Relaxed structures from a DFT study of the ligand transfer O* + SOCl2 → O-SOCl* + Cl*, which hands Cl to a top Y atom (originally bonded to 5 O) on bare bixbyite Y2O3(111)

They can include metastable forms and reference structures, such as a clean host or a free molecule. Learned potentials proposed many of the starting structures, and made any amorphous part.

A slab (72 O and 48 Y atoms), relaxed in r2SCAN+rVV10 with the first 40 atoms held:
120
Lattice="14.9658 0 0 -7.4829 12.9608 0 0 0 25" pbc="T T F"
O -0.028 6.558 6
O -1.793 9.699 6
O 1.81 9.658 6.001
O 3.585 6.307 6.317
O -3.818 6.697 6.316
O 0.222 12.912 6.317
O 9.199 3.11 6.449
O 7.665 6.412 6.45
O 10.955 0.029 6.457
O 5.573 3.434 6.451
O 2.027 3.454 6.459
O 9.457 9.473 6.458
Y -0.003 8.639 6.75
Y 7.278 2.026 6.811
Y 9.565 5.29 6.811
Y 5.596 5.64 6.811
Y -1.866 5.791 6.893
Y 3.394 8.45 6.894
Y -1.538 11.675 6.894
Y 11.103 2.109 7.04
Y 3.754 2.286 7.041
Y 1.62 5.534 7.039
Y 7.582 8.562 7.041
Y -3.504 8.785 7.039
Y 1.873 11.597 7.039
Y 0.318 2.337 7.259
Y -5.621 11.512 7.259
Y 5.294 12.068 7.259
O 1.976 0.774 7.368
O 13.301 1.325 7.368
O 7.161 10.857 7.368
O 5.379 0.816 7.641
O 11.563 4.25 7.64
O 5.496 7.889 7.642
O -0.355 4.382 7.806
O 3.86 10.463 7.806
O -3.515 11.071 7.805
O -1.696 7.598 8.076
O 1.743 7.694 8.076
O -0.058 10.624 8.076
O 7.553 2.282 8.978
O 5.678 5.274 8.979
O 9.207 5.401 8.978
O 10.995 1.898 9.214
O 3.625 2.485 9.214
O 7.818 8.574 9.214
O 0.29 2.111 9.439
O 2.006 5.128 9.358
O -4.049 8.654 9.358
O -5.803 11.649 9.438
O 2.033 12.135 9.358
O 5.504 12.157 9.439
Y 2.135 0.875 9.834
Y 5.577 1.339 9.809
Y 13.134 1.412 9.834
Y 11.011 4.161 9.809
Y 5.85 7.456 9.81
Y 7.17 10.669 9.834
Y -0.003 4.319 10.018
Y 7.48 4.319 10.017
Y -3.745 10.799 10.018
Y 3.738 10.799 10.018
Y 9.109 1.181 10.226
Y 3.948 4.477 10.226
Y 1.826 7.226 10.201
Y 9.382 7.298 10.226
Y -2.142 7.762 10.201
Y 0.306 10.929 10.201
O -0.296 6.527 10.597
O 1.973 9.442 10.597
O -1.686 9.949 10.597
O -2.013 3.51 10.677
O 5.444 9.464 10.677
O -3.441 12.944 10.677
O 7.141 0.064 10.821
O 11.334 6.153 10.821
O 3.964 6.74 10.822
O 5.752 3.237 11.056
O 9.28 3.364 11.056
O 7.406 6.355 11.056
O 13.216 0.944 11.959
O 1.689 1.038 11.96
O 7.534 10.974 11.959
O 0.348 4.256 12.23
O -3.975 10.527 12.23
O 3.617 11.135 12.23
O 9.462 0.748 12.394
O 3.396 4.387 12.394
O 9.581 7.822 12.394
O 1.658 7.313 12.668
O -1.983 7.863 12.668
O 0.314 10.741 12.668
Y -0.324 6.301 12.777
Y 2.182 9.531 12.777
Y -1.868 10.086 12.776
Y 7.377 0.076 12.994
Y -1.627 3.103 12.996
Y 11.205 6.352 12.994
Y 3.856 6.529 12.995
Y 5.603 10.001 12.996
Y -3.986 12.813 12.996
Y 11.565 0.188 13.141
Y 1.86 2.845 13.14
Y 9.014 9.922 13.14
Y 9.363 2.998 13.223
Y 5.394 3.348 13.224
Y 7.682 6.61 13.224
Y 7.48 12.959 13.286
O 7.293 2.225 13.586
O -2.033 5.184 13.577
O 9.386 5.204 13.586
O 5.76 5.527 13.585
O 4.004 8.609 13.577
O -1.981 12.125 13.577
O 3.811 1.94 13.718
O 11.374 2.331 13.718
O 7.254 8.685 13.717
O 0.021 2.079 14.035
O -5.697 11.897 14.035
O 5.665 11.94 14.035

A slab (2 Cl, 73 O, 1 S and 48 Y atoms), relaxed in r2SCAN+rVV10 with the first 40 atoms held:
124
Lattice="14.9658 0 0 -7.4829 12.9608 0 0 0 25" pbc="T T F"
O -0.028 6.558 6
O -1.793 9.699 6
O 1.81 9.658 6.001
O 3.585 6.307 6.317
O -3.818 6.697 6.316
O 0.222 12.912 6.317
O 9.199 3.11 6.449
O 7.665 6.412 6.45
O 10.955 0.029 6.457
O 5.573 3.434 6.451
O 2.027 3.454 6.459
O 9.457 9.473 6.458
Y -0.003 8.639 6.75
Y 7.278 2.026 6.811
Y 9.565 5.29 6.811
Y 5.596 5.64 6.811
Y -1.866 5.791 6.893
Y 3.394 8.45 6.894
Y -1.538 11.675 6.894
Y 11.103 2.109 7.04
Y 3.754 2.286 7.041
Y 1.62 5.534 7.039
Y 7.582 8.562 7.041
Y -3.504 8.785 7.039
Y 1.873 11.597 7.039
Y 0.318 2.337 7.259
Y -5.621 11.512 7.259
Y 5.294 12.068 7.259
O 1.976 0.774 7.368
O 13.301 1.325 7.368
O 7.161 10.857 7.368
O 5.379 0.816 7.641
O 11.563 4.25 7.64
O 5.496 7.889 7.642
O -0.355 4.382 7.806
O 3.86 10.463 7.806
O -3.515 11.071 7.805
O -1.696 7.598 8.076
O 1.743 7.694 8.076
O -0.058 10.624 8.076
O 7.562 2.275 8.984
O 5.679 5.272 8.974
O 9.206 5.398 8.976
O 10.996 1.902 9.215
O 3.624 2.481 9.21
O 7.819 8.57 9.208
O 0.278 2.106 9.444
O 1.998 5.126 9.353
O -4.047 8.656 9.355
O -5.8 11.65 9.434
O 2.038 12.137 9.369
O 5.504 12.156 9.446
Y 2.137 0.875 9.828
Y 5.586 1.334 9.815
Y 11.006 4.167 9.807
Y 5.848 7.45 9.805
Y 7.175 10.662 9.824
Y 13.117 1.404 9.854
Y -0.005 4.318 10.009
Y 7.481 4.315 10.02
Y -3.745 10.798 10.019
Y 3.736 10.792 10.018
Y 9.121 1.191 10.249
Y 3.945 4.474 10.212
Y 1.822 7.224 10.201
Y 9.382 7.3 10.221
Y -2.141 7.765 10.199
Y 0.31 10.932 10.206
O -0.3 6.519 10.601
O 1.971 9.437 10.603
O -1.683 9.95 10.598
O -2.015 3.511 10.681
O 5.445 9.459 10.664
O -3.439 12.943 10.673
O 7.164 0.069 10.844
O 11.337 6.158 10.813
O 3.957 6.734 10.815
O 5.737 3.243 11.036
O 7.405 6.358 11.046
O 9.285 3.368 11.067
O 1.682 1.04 11.949
O 7.561 10.957 11.937
O 13.12 0.987 12.009
O 0.328 4.24 12.237
O -3.965 10.525 12.234
O 3.607 11.113 12.238
O 9.506 0.808 12.438
O 3.374 4.374 12.378
O 9.585 7.831 12.381
O 1.647 7.299 12.668
O -1.978 7.862 12.673
O 0.321 10.739 12.665
Y -0.337 6.301 12.78
Y 2.176 9.509 12.79
Y -1.861 10.089 12.781
Y 7.401 0.066 13.021
Y -1.569 3.111 12.962
Y 11.196 6.362 12.986
Y 3.844 6.514 12.99
Y 5.624 9.953 12.973
Y -3.979 12.812 12.989
Y 1.862 2.834 13.149
Y 9.025 9.919 13.146
Y 11.54 0.068 13.221
Y 5.366 3.35 13.204
Y 7.674 6.606 13.212
Y 9.281 3.011 13.267
Y 7.486 12.94 13.268
O 7.255 2.238 13.489
O -2.055 5.159 13.55
O 9.377 5.209 13.514
O 5.752 5.521 13.556
O 4.007 8.585 13.552
O -1.969 12.135 13.559
O 3.798 1.934 13.713
O 7.268 8.673 13.708
O 0.01 2.068 14.023
O 11.402 2.357 14.013
O -5.693 11.906 14.017
O 5.725 11.87 13.979
O 11.017 0.472 15.504
S 11.383 1.877 15.803
Cl 9.445 2.903 16.099
Cl 11.508 1.522 18.07

A slab (2 Cl, 73 O, 1 S and 48 Y atoms), relaxed in r2SCAN+rVV10 with the first 40 atoms held:
124
Lattice="14.9658 0 0 -7.4829 12.9608 0 0 0 25" pbc="T T F"
O -0.028 6.558 6
O -1.793 9.699 6
O 1.81 9.658 6.001
O 3.585 6.307 6.317
O -3.818 6.697 6.316
O 0.222 12.912 6.317
O 9.199 3.11 6.449
O 7.665 6.412 6.45
O 10.955 0.029 6.457
O 5.573 3.434 6.451
O 2.027 3.454 6.459
O 9.457 9.473 6.458
Y -0.003 8.639 6.75
Y 7.278 2.026 6.811
Y 9.565 5.29 6.811
Y 5.596 5.64 6.811
Y -1.866 5.791 6.893
Y 3.394 8.45 6.894
Y -1.538 11.675 6.894
Y 11.103 2.109 7.04
Y 3.754 2.286 7.041
Y 1.62 5.534 7.039
Y 7.582 8.562 7.041
Y -3.504 8.785 7.039
Y 1.873 11.597 7.039
Y 0.318 2.337 7.259
Y -5.621 11.512 7.259
Y 5.294 12.068 7.259
O 1.976 0.774 7.368
O 13.301 1.325 7.368
O 7.161 10.857 7.368
O 5.379 0.816 7.641
O 11.563 4.25 7.64
O 5.496 7.889 7.642
O -0.355 4.382 7.806
O 3.86 10.463 7.806
O -3.515 11.071 7.805
O -1.696 7.598 8.076
O 1.743 7.694 8.076
O -0.058 10.624 8.076
O 7.551 2.284 8.982
O 5.676 5.267 8.983
O 9.205 5.399 8.979
O 10.991 1.9 9.217
O 3.637 2.486 9.218
O 7.816 8.574 9.214
O 0.29 2.113 9.437
O 2.014 5.127 9.358
O -4.051 8.652 9.353
O -5.807 11.652 9.436
O 2.033 12.137 9.36
O 5.503 12.158 9.437
Y 2.136 0.878 9.831
Y 5.587 1.323 9.817
Y 13.131 1.412 9.835
Y 11.005 4.158 9.814
Y 5.849 7.46 9.811
Y 7.168 10.67 9.833
Y -0.002 4.322 10.014
Y 7.488 4.32 10.022
Y -3.751 10.797 10.014
Y 3.735 10.806 10.019
Y 9.103 1.185 10.24
Y 3.949 4.478 10.218
Y 1.827 7.229 10.201
Y 9.381 7.3 10.227
Y -2.143 7.759 10.198
Y 0.303 10.925 10.193
O -0.291 6.53 10.594
O 1.975 9.442 10.6
O -1.694 9.947 10.593
O -2.009 3.514 10.668
O 5.438 9.467 10.677
O -3.447 12.942 10.669
O 7.155 0.052 10.824
O 11.332 6.154 10.816
O 3.964 6.737 10.822
O 5.776 3.218 11.093
O 9.267 3.367 11.075
O 7.402 6.359 11.057
O 13.208 0.941 11.957
O 1.688 1.049 11.955
O 7.53 10.978 11.956
O 0.359 4.263 12.225
O -3.99 10.523 12.223
O 3.6 11.154 12.233
O 9.446 0.793 12.416
O 3.402 4.386 12.397
O 9.579 7.831 12.391
O 1.665 7.314 12.666
O -1.981 7.861 12.655
O 0.302 10.713 12.659
Y -0.321 6.307 12.777
Y 2.185 9.529 12.783
Y -1.894 10.077 12.771
Y -1.615 3.113 12.978
Y 11.21 6.362 12.99
Y 3.853 6.544 12.995
Y 5.603 10.01 12.993
Y -3.994 12.818 12.986
Y -0.049 12.913 13.036
Y 1.846 2.846 13.149
Y 9.007 9.927 13.145
Y 11.559 0.195 13.161
Y 5.325 3.384 13.217
Y 7.683 6.616 13.223
Y 14.957 0.001 13.282
Y 9.414 3.013 13.275
O 9.396 5.217 13.546
O -1.992 12.129 13.522
O -2.029 5.189 13.561
O 5.753 5.532 13.583
O 4.008 8.615 13.565
O 3.8 1.946 13.731
O 11.399 2.359 13.683
O 7.245 8.688 13.706
O 7.253 2.211 13.812
O 0.017 2.081 14.027
O -5.701 11.904 14.023
O 5.664 11.946 14.029
O 7.845 0.316 15.381
S 7.224 1.61 15.731
Cl 8.864 2.955 16.139
Cl 6.973 1.161 17.909

A slab (2 Cl, 73 O, 1 S and 48 Y atoms), relaxed in r2SCAN+rVV10 with the first 40 atoms held:
124
Lattice="14.9658 0 0 -7.4829 12.9608 0 0 0 25" pbc="T T F"
O -0.028 6.558 6
O -1.793 9.699 6
O 1.81 9.658 6.001
O 3.585 6.307 6.317
O -3.818 6.697 6.316
O 0.222 12.912 6.317
O 9.199 3.11 6.449
O 7.665 6.412 6.45
O 10.955 0.029 6.457
O 5.573 3.434 6.451
O 2.027 3.454 6.459
O 9.457 9.473 6.458
Y -0.003 8.639 6.75
Y 7.278 2.026 6.811
Y 9.565 5.29 6.811
Y 5.596 5.64 6.811
Y -1.866 5.791 6.893
Y 3.394 8.45 6.894
Y -1.538 11.675 6.894
Y 11.103 2.109 7.04
Y 3.754 2.286 7.041
Y 1.62 5.534 7.039
Y 7.582 8.562 7.041
Y -3.504 8.785 7.039
Y 1.873 11.597 7.039
Y 0.318 2.337 7.259
Y -5.621 11.512 7.259
Y 5.294 12.068 7.259
O 1.976 0.774 7.368
O 13.301 1.325 7.368
O 7.161 10.857 7.368
O 5.379 0.816 7.641
O 11.563 4.25 7.64
O 5.496 7.889 7.642
O -0.355 4.382 7.806
O 3.86 10.463 7.806
O -3.515 11.071 7.805
O -1.696 7.598 8.076
O 1.743 7.694 8.076
O -0.058 10.624 8.076
O 7.545 2.29 8.973
O 5.677 5.276 8.975
O 9.208 5.405 8.976
O 10.999 1.899 9.214
O 3.622 2.481 9.214
O 7.819 8.576 9.214
O 0.289 2.111 9.442
O 2.002 5.131 9.358
O -4.05 8.654 9.357
O -5.806 11.65 9.44
O 2.037 12.136 9.355
O 5.506 12.156 9.438
Y 2.135 0.876 9.833
Y 5.585 1.331 9.82
Y 13.134 1.409 9.838
Y 11.012 4.161 9.809
Y 5.851 7.452 9.806
Y 7.17 10.673 9.828
Y -0.002 4.324 10.018
Y 7.477 4.32 10.011
Y -3.742 10.799 10.016
Y 3.729 10.794 10.014
Y 9.094 1.183 10.212
Y 3.946 4.475 10.217
Y 1.827 7.237 10.204
Y 9.384 7.298 10.223
Y -2.14 7.765 10.2
Y 0.305 10.938 10.215
O -0.293 6.531 10.601
O 1.982 9.443 10.608
O -1.694 9.948 10.588
O -2.012 3.503 10.685
O 5.452 9.46 10.674
O -3.449 12.946 10.681
O 7.149 0.07 10.835
O 11.336 6.153 10.821
O 3.964 6.737 10.816
O 5.75 3.24 11.048
O 9.276 3.377 11.046
O 7.406 6.357 11.054
O 13.224 0.925 11.974
O 1.677 1.034 11.967
O 7.514 10.993 11.969
O 0.348 4.258 12.234
O -3.976 10.531 12.231
O 3.645 11.137 12.223
O 9.481 0.775 12.355
O 3.393 4.38 12.384
O 9.58 7.827 12.392
O 0.308 10.735 12.606
O 1.661 7.319 12.684
O -1.982 7.865 12.667
Y -0.322 6.31 12.781
Y 2.185 9.543 12.81
Y -1.855 10.091 12.771
Y -1.624 3.11 12.995
Y 11.208 6.359 12.993
Y 3.852 6.518 12.987
Y 5.605 9.97 12.952
Y -3.971 12.813 12.994
Y 7.424 0.056 13.067
Y 11.51 0.218 13.109
Y 1.865 2.852 13.14
Y 9.016 9.929 13.133
Y 9.355 3.012 13.21
Y 5.4 3.342 13.214
Y 7.681 6.609 13.219
Y 0.017 0.02 13.276
O 4.034 8.594 13.542
O 7.299 2.236 13.567
O -2.031 5.187 13.581
O 9.386 5.214 13.586
O 5.761 5.521 13.581
O -1.973 12.127 13.57
O 3.809 1.941 13.717
O 11.372 2.345 13.701
O 7.255 8.69 13.707
O 0.025 2.079 14.042
O -5.7 11.904 14.032
O 5.664 11.919 14.116
O 1.063 12.495 15.274
Cl 3.828 11.646 15.474
Cl 1.302 9.621 15.798
S 1.763 11.657 16.254

A slab (2 Cl, 73 O, 1 S and 48 Y atoms), relaxed in r2SCAN+rVV10 with the first 40 atoms held:
124
Lattice="14.9658 0 0 -7.4829 12.9608 0 0 0 25" pbc="T T F"
O -0.028 6.558 6
O -1.793 9.699 6
O 1.81 9.658 6.001
O 3.585 6.307 6.317
O -3.818 6.697 6.316
O 0.222 12.912 6.317
O 9.199 3.11 6.449
O 7.665 6.412 6.45
O 10.955 0.029 6.457
O 5.573 3.434 6.451
O 2.027 3.454 6.459
O 9.457 9.473 6.458
Y -0.003 8.639 6.75
Y 7.278 2.026 6.811
Y 9.565 5.29 6.811
Y 5.596 5.64 6.811
Y -1.866 5.791 6.893
Y 3.394 8.45 6.894
Y -1.538 11.675 6.894
Y 11.103 2.109 7.04
Y 3.754 2.286 7.041
Y 1.62 5.534 7.039
Y 7.582 8.562 7.041
Y -3.504 8.785 7.039
Y 1.873 11.597 7.039
Y 0.318 2.337 7.259
Y -5.621 11.512 7.259
Y 5.294 12.068 7.259
O 1.976 0.774 7.368
O 13.301 1.325 7.368
O 7.161 10.857 7.368
O 5.379 0.816 7.641
O 11.563 4.25 7.64
O 5.496 7.889 7.642
O -0.355 4.382 7.806
O 3.86 10.463 7.806
O -3.515 11.071 7.805
O -1.696 7.598 8.076
O 1.743 7.694 8.076
O -0.058 10.624 8.076
O 7.571 2.268 8.986
O 5.671 5.273 8.97
O 9.206 5.397 8.972
O 11 1.912 9.222
O 3.629 2.477 9.214
O 7.82 8.565 9.207
O -4.06 8.646 9.349
O 1.999 5.138 9.354
O -5.805 11.655 9.43
O 2.047 12.144 9.375
O 5.514 12.158 9.45
O 0.268 2.103 9.455
Y 2.139 0.877 9.828
Y 5.61 1.316 9.837
Y 11 4.167 9.8
Y 5.846 7.448 9.804
Y 7.176 10.661 9.816
Y 13.099 1.389 9.89
Y 0.008 4.333 9.99
Y 7.468 4.314 9.997
Y -3.753 10.793 10.011
Y 3.731 10.782 10.017
Y 3.94 4.474 10.209
Y 1.829 7.262 10.216
Y 9.376 7.295 10.22
Y -2.148 7.762 10.19
Y 0.305 10.928 10.217
Y 9.13 1.184 10.275
O -0.292 6.533 10.607
O 1.996 9.451 10.631
O -1.719 9.936 10.561
O -2.005 3.519 10.673
O 5.459 9.453 10.655
O -3.438 12.941 10.679
O 11.331 6.147 10.816
O 3.955 6.732 10.819
O 7.211 0.079 10.894
O 5.739 3.242 11.034
O 7.402 6.351 11.048
O 9.26 3.401 11.075
O 7.564 10.967 11.935
O 1.673 1.041 11.954
O 13.022 1.01 12.091
O 0.34 4.248 12.229
O -3.981 10.534 12.227
O 3.663 11.122 12.215
O 3.37 4.366 12.377
O 9.585 7.819 12.384
O 9.594 0.919 12.469
O 0.241 10.673 12.504
O 1.639 7.329 12.708
O -1.996 7.847 12.671
Y -0.331 6.329 12.78
Y -1.872 10.079 12.753
Y -1.501 3.14 12.894
Y 2.175 9.592 12.886
Y 11.194 6.356 12.981
Y 3.829 6.524 12.991
Y 5.64 9.933 12.952
Y -3.961 12.805 12.992
Y 1.875 2.829 13.15
Y 9.029 9.925 13.144
Y 0.019 12.918 13.129
Y 9.168 3.028 13.24
Y 5.353 3.338 13.197
Y 7.668 6.604 13.215
Y 7.475 12.937 13.273
Y 4.003 12.903 13.358
O 7.226 2.2 13.497
O 4.025 8.585 13.531
O -2.052 5.142 13.558
O 9.373 5.206 13.579
O 5.749 5.509 13.562
O -1.945 12.124 13.561
O 3.79 1.93 13.732
O 7.281 8.668 13.713
O 0.007 2.08 14.033
O 5.749 11.829 14.007
O -5.696 11.912 14.022
O 11.422 2.555 14.184
Cl 1.905 11.652 14.907
S 11.526 2.26 15.685
O 11.741 0.826 15.81
Cl 9.345 2.526 16.132

A slab (2 Cl, 73 O, 1 S and 48 Y atoms), relaxed in r2SCAN+rVV10 with the first 40 atoms held:
124
Lattice="14.9658 0 0 -7.4829 12.9608 0 0 0 25" pbc="T T F"
O -0.028 6.558 6
O -1.793 9.699 6
O 1.81 9.658 6.001
O 3.585 6.307 6.317
O -3.818 6.697 6.316
O 0.222 12.912 6.317
O 9.199 3.11 6.449
O 7.665 6.412 6.45
O 10.955 0.029 6.457
O 5.573 3.434 6.451
O 2.027 3.454 6.459
O 9.457 9.473 6.458
Y -0.003 8.639 6.75
Y 7.278 2.026 6.811
Y 9.565 5.29 6.811
Y 5.596 5.64 6.811
Y -1.866 5.791 6.893
Y 3.394 8.45 6.894
Y -1.538 11.675 6.894
Y 11.103 2.109 7.04
Y 3.754 2.286 7.041
Y 1.62 5.534 7.039
Y 7.582 8.562 7.041
Y -3.504 8.785 7.039
Y 1.873 11.597 7.039
Y 0.318 2.337 7.259
Y -5.621 11.512 7.259
Y 5.294 12.068 7.259
O 1.976 0.774 7.368
O 13.301 1.325 7.368
O 7.161 10.857 7.368
O 5.379 0.816 7.641
O 11.563 4.25 7.64
O 5.496 7.889 7.642
O -0.355 4.382 7.806
O 3.86 10.463 7.806
O -3.515 11.071 7.805
O -1.696 7.598 8.076
O 1.743 7.694 8.076
O -0.058 10.624 8.076
O 7.565 2.275 8.984
O 5.672 5.275 8.972
O 9.204 5.398 8.973
O 10.999 1.913 9.217
O 3.628 2.477 9.214
O 7.819 8.568 9.207
O -4.058 8.649 9.35
O 1.998 5.137 9.356
O -5.805 11.653 9.434
O 2.047 12.141 9.373
O 5.511 12.156 9.448
O 0.272 2.103 9.451
Y 2.14 0.877 9.829
Y 5.606 1.319 9.836
Y 11.002 4.17 9.805
Y 5.847 7.449 9.806
Y 7.174 10.662 9.822
Y 13.103 1.394 9.872
Y 0.005 4.329 9.995
Y 7.472 4.316 10.007
Y -3.75 10.794 10.012
Y 3.731 10.77 10.006
Y 3.94 4.475 10.209
Y 1.826 7.258 10.217
Y 9.376 7.296 10.219
Y -2.148 7.762 10.191
Y 0.305 10.929 10.217
Y 9.124 1.191 10.257
O -0.294 6.529 10.609
O 1.99 9.448 10.632
O -1.714 9.937 10.568
O -2.005 3.512 10.674
O 5.462 9.451 10.665
O -3.438 12.94 10.679
O 11.327 6.155 10.813
O 3.954 6.735 10.818
O 7.208 0.077 10.889
O 5.736 3.244 11.034
O 9.266 3.4 11.078
O 7.402 6.354 11.05
O 7.551 10.973 11.948
O 1.677 1.037 11.956
O 13.043 1.006 12.062
O 0.337 4.237 12.235
O -3.978 10.534 12.23
O 3.667 11.112 12.195
O 9.594 0.923 12.434
O 3.373 4.37 12.379
O 9.578 7.824 12.384
O 0.253 10.682 12.523
O 1.638 7.331 12.706
O -1.993 7.849 12.677
Y -0.337 6.32 12.78
Y -1.868 10.081 12.757
Y -1.505 3.123 12.913
Y 2.177 9.588 12.881
Y 11.19 6.359 12.983
Y 3.829 6.527 12.991
Y 5.636 9.946 12.969
Y -3.96 12.806 12.992
Y 9.028 9.924 13.144
Y 0.019 12.928 13.122
Y 1.88 2.828 13.151
Y 5.359 3.343 13.196
Y 7.67 6.605 13.217
Y 9.192 3.012 13.26
Y 3.998 12.92 13.267
Y 7.478 12.939 13.278
O 7.241 2.208 13.478
O -2.071 5.128 13.496
O 4.024 8.591 13.536
O 9.373 5.196 13.561
O 5.748 5.516 13.559
O -1.94 12.13 13.558
O 3.799 1.93 13.727
O 7.276 8.674 13.717
O 0.02 2.07 14.035
O -5.696 11.911 14.024
O 5.716 11.869 14.033
O 11.483 2.301 14.297
Cl 1.986 11.753 14.91
S 11.55 2.413 15.841
Cl 9.289 2.576 16.125
O 12.076 3.691 16.239

A slab (2 Cl, 73 O, 1 S and 48 Y atoms), relaxed in r2SCAN+rVV10 with the first 40 atoms held:
124
Lattice="14.9658 0 0 -7.4829 12.9608 0 0 0 25" pbc="T T F"
O -0.028 6.558 6
O -1.793 9.699 6
O 1.81 9.658 6.001
O 3.585 6.307 6.317
O -3.818 6.697 6.316
O 0.222 12.912 6.317
O 9.199 3.11 6.449
O 7.665 6.412 6.45
O 10.955 0.029 6.457
O 5.573 3.434 6.451
O 2.027 3.454 6.459
O 9.457 9.473 6.458
Y -0.003 8.639 6.75
Y 7.278 2.026 6.811
Y 9.565 5.29 6.811
Y 5.596 5.64 6.811
Y -1.866 5.791 6.893
Y 3.394 8.45 6.894
Y -1.538 11.675 6.894
Y 11.103 2.109 7.04
Y 3.754 2.286 7.041
Y 1.62 5.534 7.039
Y 7.582 8.562 7.041
Y -3.504 8.785 7.039
Y 1.873 11.597 7.039
Y 0.318 2.337 7.259
Y -5.621 11.512 7.259
Y 5.294 12.068 7.259
O 1.976 0.774 7.368
O 13.301 1.325 7.368
O 7.161 10.857 7.368
O 5.379 0.816 7.641
O 11.563 4.25 7.64
O 5.496 7.889 7.642
O -0.355 4.382 7.806
O 3.86 10.463 7.806
O -3.515 11.071 7.805
O -1.696 7.598 8.076
O 1.743 7.694 8.076
O -0.058 10.624 8.076
O 7.557 2.283 8.971
O 5.693 5.281 8.984
O 9.205 5.374 8.99
O 10.971 1.894 9.212
O 3.636 2.473 9.216
O 7.813 8.579 9.211
O -4.048 8.65 9.339
O 0.283 2.094 9.439
O 1.998 5.123 9.355
O -5.805 11.656 9.435
O 2.034 12.174 9.364
O 5.504 12.151 9.434
Y 2.14 0.879 9.822
Y 13.126 1.39 9.849
Y 11 4.151 9.829
Y 5.844 7.457 9.817
Y 7.172 10.669 9.825
Y 5.582 1.33 9.853
Y 0.005 4.31 10.012
Y -3.753 10.785 10.005
Y 3.724 10.809 10.021
Y 9.031 1.251 10.134
Y 7.467 4.349 10.066
Y 3.945 4.474 10.236
Y 1.815 7.245 10.201
Y 9.383 7.304 10.222
Y -2.131 7.752 10.178
Y 0.308 10.926 10.216
O -0.298 6.506 10.599
O 1.984 9.459 10.612
O -1.701 9.937 10.574
O 12.951 3.483 10.672
O 5.437 9.483 10.689
O -3.428 12.934 10.669
O 11.346 6.158 10.793
O 3.937 6.741 10.781
O 7.251 0.059 10.886
O 5.737 3.248 11.035
O 7.435 6.379 11.048
O 9.273 3.299 11.103
O 7.559 10.965 11.95
O 13.225 0.892 11.981
O 1.703 1.054 11.955
O 0.327 4.222 12.23
O -3.985 10.523 12.209
O 3.52 11.287 12.223
O 3.36 4.376 12.39
O 9.598 7.873 12.365
O -1.95 7.841 12.647
O 0.247 10.705 12.594
O 1.628 7.336 12.665
Y -0.315 6.271 12.78
Y -1.901 10.03 12.752
Y -1.661 3.08 12.946
Y 2.159 9.543 12.85
Y 11.243 6.413 12.958
Y 3.822 6.523 12.953
Y 5.658 9.958 12.977
Y -3.992 12.825 12.971
O 7.421 2.026 13.082
Y 9.035 9.928 13.149
Y 1.877 2.853 13.156
Y -0.2 12.855 13.174
Y 0.042 0.005 13.256
Y 11.672 0.07 13.315
Y 5.498 3.342 13.251
O 5.736 5.584 13.31
Y 7.669 6.616 13.252
Y 9.249 3.203 13.393
O 11.178 2.229 13.476
O 9.455 5.316 13.464
O 4.034 8.619 13.451
O -2.059 5.146 13.551
O -2.052 12.061 13.583
O 3.873 1.944 13.671
O 7.269 8.696 13.73
O -0.011 2.075 14.014
O -5.675 11.916 14.025
O 5.758 11.883 14.081
O 2.066 12.764 14.513
Cl 7.379 3.945 15.386
Cl 1.826 10.03 15.672
O 0.035 12.443 15.722
S 1.484 12.325 15.831
